Relaxed point defects in FeSe4GaAl (P3m1)

Each is one defect in a periodic cell, named by the atoms that it adds and removes. Nearby atoms may have rearranged, and its site needn't be the most stable one. Unless it was free, the lattice is the bulk crystal's, which may come from another functional.

One Ga vacancy (Al12Fe12Ga11Se48, net moment 1 μB), relaxed in r2SCAN:
83
Lattice="7.6963 -6.6582 -0.027 -3.8482 -6.6049 13.0651 11.5445 -20.0277 -13.1732" pbc="T T T"
Se 13.506 -21.09 -11.834
Ga 17.316 -27.638 -9.507
Ga 15.498 -24.505 -9.434
Ga 13.536 -21.002 -9.441
Se 15.433 -22.251 -8.462
Se 11.556 -22.2 -8.487
Se 9.608 -18.917 -8.354
Se 13.459 -18.889 -8.405
Se 13.472 -27.746 -4.812
Se 11.55 -24.411 -4.841
Se 9.614 -21.085 -4.827
Se 13.471 -21.083 -4.844
Se 7.691 -17.759 -4.79
Se 11.546 -17.756 -4.803
Se 9.616 -14.433 -4.784
Se 7.701 -11.09 -4.752
Al 15.407 -28.861 -3.771
Al 13.462 -25.525 -3.76
Al 11.551 -22.182 -3.792
Al 9.623 -18.873 -3.744
Al 7.685 -15.54 -3.736
Al 11.554 -15.54 -3.74
Al 5.77 -12.219 -3.727
Al 9.628 -12.217 -3.722
Se 9.667 -25.507 -1.487
Se 11.457 -22.224 -1.477
Se 11.61 -28.872 -1.436
Se 13.504 -25.486 -1.445
Se 7.677 -22.215 -1.427
Se 9.66 -18.878 -1.428
Se 7.626 -15.509 -1.415
Se 5.776 -12.231 -1.408
Se 9.706 -12.154 -1.41
Se 3.799 -8.832 -1.396
Se 7.655 -8.766 -1.373
Fe 11.625 -26.654 -0.082
Fe 9.549 -16.663 -0.067
Fe 7.816 -13.283 -0.069
Fe 5.718 -9.969 -0.078
Fe 1.87 -3.244 -0.061
Fe 7.839 -26.371 0.036
Fe 7.744 -20.012 -0.048
Fe 5.625 -16.561 -0.045
Fe 3.912 -13.478 -0.003
Fe 3.988 -6.574 0.038
Fe 13.543 -30.173 0.097
Fe 9.324 -23.536 0.078
Se 11.461 -24.4 1.23
Se 9.656 -21.187 1.245
Se 7.589 -17.777 1.221
Se 3.807 -11.171 1.224
Se 7.673 -11.085 1.245
Se 5.812 -21.158 1.251
Se 5.873 -14.408 1.298
Se 2.022 -7.792 1.269
Se 5.883 -7.73 1.289
Se 3.777 -4.406 1.357
Se 7.573 -24.418 1.499
Ga 5.901 -21.132 3.64
Ga 9.517 -21.125 3.632
Ga 7.678 -17.745 3.57
Ga 3.815 -11.068 3.569
Ga 1.924 -7.724 3.618
Ga -0.001 -4.375 3.624
Ga 3.762 -17.807 3.658
Ga 5.741 -14.412 3.656
Se 5.777 -18.841 4.621
Se 1.925 -12.179 4.64
Se 3.847 -8.876 4.645
Se 7.72 -22.197 4.695
Se 3.833 -15.526 4.672
Se 7.699 -15.516 4.66
Se 5.751 -12.164 4.656
Se 1.884 -5.518 4.694
Se 1.934 -14.373 8.294
Se 5.783 -14.378 8.32
Se 0 -11.031 8.308
Se 3.852 -11.032 8.29
Al 1.927 -12.151 9.33
Al 3.851 -15.482 9.391
Al 0.004 -8.832 9.427
Al -1.93 -5.489 9.364
Se 1.976 -12.143 11.653
